Relaxed structures: In0.625Ga0.375Sb/AlAs0.125Sb0.875 on In0.25Al0.75Sb(001)

Each layer is strained to the substrate's lattice, and an alloy is one quasirandom cell.

A superlattice of the two layers (Al24As4Ga7In17Sb44), relaxed in r2SCAN:
96
Lattice="8.8459 0 0 0 8.8459 0 0 0 37.3114" pbc="T T T"
Ga 4.378 4.318 0.649
In 4.408 0.105 0.754
In 0.046 4.409 0.791
In 0.01 0.013 0.854
Sb 6.498 4.39 2.257
Sb 2.354 4.388 2.366
Sb 2.238 0.018 2.513
Sb 6.603 0.019 2.467
In 6.56 6.564 4.032
In 6.589 2.275 4.085
In 2.285 6.582 4.115
In 2.258 2.253 4.171
Sb 8.812 6.519 5.701
Sb 8.812 2.322 5.763
Sb 4.462 2.215 5.89
Sb 4.46 6.626 5.875
Ga 8.795 4.437 7.33
In 8.797 8.828 7.319
Ga 4.457 4.425 7.364
Ga 4.47 8.84 7.365
Sb 2.198 4.428 8.748
Sb 6.63 4.427 8.917
Sb 2.304 8.841 8.853
Sb 6.54 8.841 9.021
Ga 6.598 2.247 10.476
In 2.247 2.254 10.488
In 2.249 6.592 10.496
Ga 6.598 6.599 10.48
Sb 8.746 2.22 12.008
Sb 8.746 6.626 12.009
Sb 4.525 2.324 12.134
Sb 4.526 6.522 12.132
In 8.8 0 13.69
In 8.793 4.423 13.72
In 4.467 8.842 13.707
Ga 4.496 4.427 13.757
Sb 2.3 4.43 15.252
Sb 2.203 8.838 15.332
Sb 6.563 4.429 15.421
Sb 6.642 8.839 15.438
In 2.231 2.236 16.983
In 2.212 6.608 17.011
In 6.626 2.201 17.116
In 6.641 6.645 17.14
Sb 0.054 2.203 18.745
Sb 4.378 2.189 18.767
Sb 0.051 6.643 18.808
Sb 4.378 6.659 18.775
Al 4.403 4.422 20.21
Al 0.134 0.032 20.31
Al 4.299 0.004 20.302
Al 0.023 4.393 20.255
As 2.232 0.028 21.742
Sb 6.624 0.024 21.686
Sb 6.613 4.396 21.711
Sb 2.236 4.406 21.753
Al 2.223 6.748 23.101
Al 2.314 2.112 23.189
Al 6.52 2.197 23.247
Al 6.63 6.644 23.155
Sb 0.007 2.193 24.613
As 4.406 2.188 24.627
Sb 0.016 6.653 24.621
Sb 4.413 6.651 24.634
Al 4.425 0.106 26.048
Al 4.41 4.311 26.026
Al 8.843 0.007 26.131
Al 0.011 4.415 26.103
Sb 2.23 0.017 27.586
Sb 6.615 0.018 27.593
Sb 2.228 4.405 27.586
Sb 6.618 4.405 27.594
Al 2.209 2.209 29.104
Al 6.638 2.194 29.131
Al 2.225 6.636 29.078
Al 6.62 6.653 29.104
Sb 0.018 2.186 30.628
Sb 4.407 2.193 30.613
Sb 0.017 6.662 30.623
Sb 4.406 6.658 30.609
Al 0.007 4.411 32.096
Al 4.417 4.427 32.068
Al 0.109 0.017 32.208
Al 4.319 0.002 32.155
As 2.251 0.026 33.59
Sb 6.601 0.019 33.595
Sb 2.229 4.416 33.58
Sb 6.617 4.406 33.578
Al 2.235 6.744 34.947
Al 2.326 2.127 35.028
Al 6.504 2.218 35.127
Al 6.619 6.63 35.052
Sb 0.021 2.184 36.424
Sb 0.035 6.663 36.449
As 4.387 2.271 36.486
Sb 4.394 6.578 36.516
